Relaxed structures: AlAs0.0625Sb0.9375/InP0.5Sb0.5 on Al0.0625Ga0.9375Sb(001)

Each layer is strained to the substrate's lattice, and an alloy is one quasirandom cell.

Bulk InP0.5Sb0.5, strained in its (001) plane (InP0.5Sb0.5), relaxed in r2SCAN+rVV10:
{"group": "C2", "cell": {"a": 12.226, "b": 12.226, "c": 12.571, "beta": 90.0}, "sites": [["In", "2a", 0, 0.2478, 0], ["In", "2a", 0, 0.7684, 0], ["In", "2b", 0, 0.2336, 0.5], ["In", "2b", 0, 0.7481, 0.5], ["In", "4c", 0.0061, 0.0077, 0.7628], ["In", "4c", 0.011, 0.4894, 0.7629], ["In", "4c", 0.2325, 0.2497, 0.7502], ["In", "4c", 0.2391, 0.0098, 0.5144], ["In", "4c", 0.2426, 0.993, 0.0106], ["In", "4c", 0.2495, 0.2514, 0.2249], ["P", "4c", 0.1164, 0.1256, 0.6327], ["P", "4c", 0.1206, 0.1248, 0.1185], ["P", "4c", 0.1253, 0.8819, 0.8814], ["P", "4c", 0.1264, 0.3679, 0.8828], ["Sb", "4c", 0.1254, 0.3704, 0.3692], ["Sb", "4c", 0.1261, 0.8799, 0.3698], ["Sb", "4c", 0.1283, 0.6254, 0.1204], ["Sb", "4c", 0.1329, 0.6243, 0.6313]]}

A superlattice of the two layers (24 Al, 2 As, 24 In, 14 P and 32 Sb atoms), relaxed in r2SCAN:
96
Lattice="8.6451 0 0 0 8.6451 0 0 0 37.3143" pbc="T T T"
Al 0.013 4.318 0.623
Al 0.067 0.01 0.738
Al 4.313 4.158 0.709
Al 4.242 0.138 0.831
As 2.133 0.028 2.209
Sb 2.139 4.301 2.224
Sb 6.507 4.297 2.211
Sb 6.502 0.025 2.259
Al 2.126 2.054 3.7
Al 2.162 6.596 3.653
Al 6.513 2.168 3.81
Al 6.481 6.477 3.757
Sb 0.026 2.148 5.347
Sb 4.294 2.148 5.288
Sb 0.024 6.497 5.281
Sb 4.296 6.498 5.28
Al 4.303 4.324 6.847
Al 0.018 4.337 6.867
Al 0 8.629 6.887
Al 4.321 8.644 6.867
Sb 2.165 4.326 8.435
Sb 6.479 4.326 8.435
Sb 2.165 8.64 8.438
Sb 6.478 8.64 8.438
Al 6.483 2.146 10.016
Al 2.162 2.164 9.991
Al 2.163 6.479 9.996
Al 6.481 6.497 10.022
Sb 0.019 2.146 11.575
Sb 4.303 2.145 11.575
Sb 0.019 6.499 11.577
Sb 4.303 6.498 11.572
Al 0.002 4.322 13.116
Al 4.319 4.325 13.108
Al 0.116 0 13.178
Al 4.207 8.639 13.17
Sb 6.479 8.64 14.598
Sb 2.166 4.326 14.675
Sb 6.478 4.329 14.675
As 2.168 8.639 14.653
Al 2.177 2.049 16.12
Al 2.163 6.593 16.143
Al 6.461 2.121 16.18
Al 6.485 6.527 16.204
Sb 0.004 2.101 17.657
Sb 4.312 2.111 17.729
Sb 0.01 6.537 17.725
Sb 4.317 6.541 17.729
In 4.44 4.328 19.426
In 8.555 4.284 19.374
In 8.64 0.036 19.533
In 4.316 0.003 19.579
P 6.518 4.295 20.944
P 2.134 0.038 21.002
P 6.5 0.019 20.982
Sb 2.151 4.312 21.031
In 6.574 6.478 22.369
In 6.497 2.154 22.463
In 2.03 6.652 22.545
In 2.16 2.022 22.635
P 4.379 2.086 23.99
P 8.598 2.122 23.992
P 8.571 6.542 23.995
Sb 4.357 6.513 24.079
In 8.625 4.331 25.358
In 8.523 0.015 25.514
In 4.32 4.12 25.532
In 4.479 0.159 25.69
Sb 2.125 0.052 27.215
P 6.557 0.084 27.176
Sb 2.093 4.245 27.194
Sb 6.531 4.285 27.201
In 6.494 6.669 28.678
In 6.625 2.02 28.861
In 2.183 6.46 28.87
In 1.981 2.155 29.052
Sb 4.367 2.119 30.533
P 8.558 2.092 30.546
Sb 4.408 6.547 30.539
Sb 8.588 6.517 30.518
In 8.469 4.164 32.042
In 8.632 0.124 32.203
In 4.545 4.327 32.213
In 4.32 0.018 32.37
Sb 2.127 4.289 33.625
P 6.534 0.042 33.733
P 2.1 0.068 33.714
P 6.569 4.269 33.782
In 6.642 6.509 35.133
In 1.991 6.609 35.163
In 2.149 2.074 35.323
In 6.51 2.117 35.285
Sb 4.316 6.509 36.708
P 0.008 2.127 36.789
P 4.322 2.109 36.756
P 0 6.525 36.777
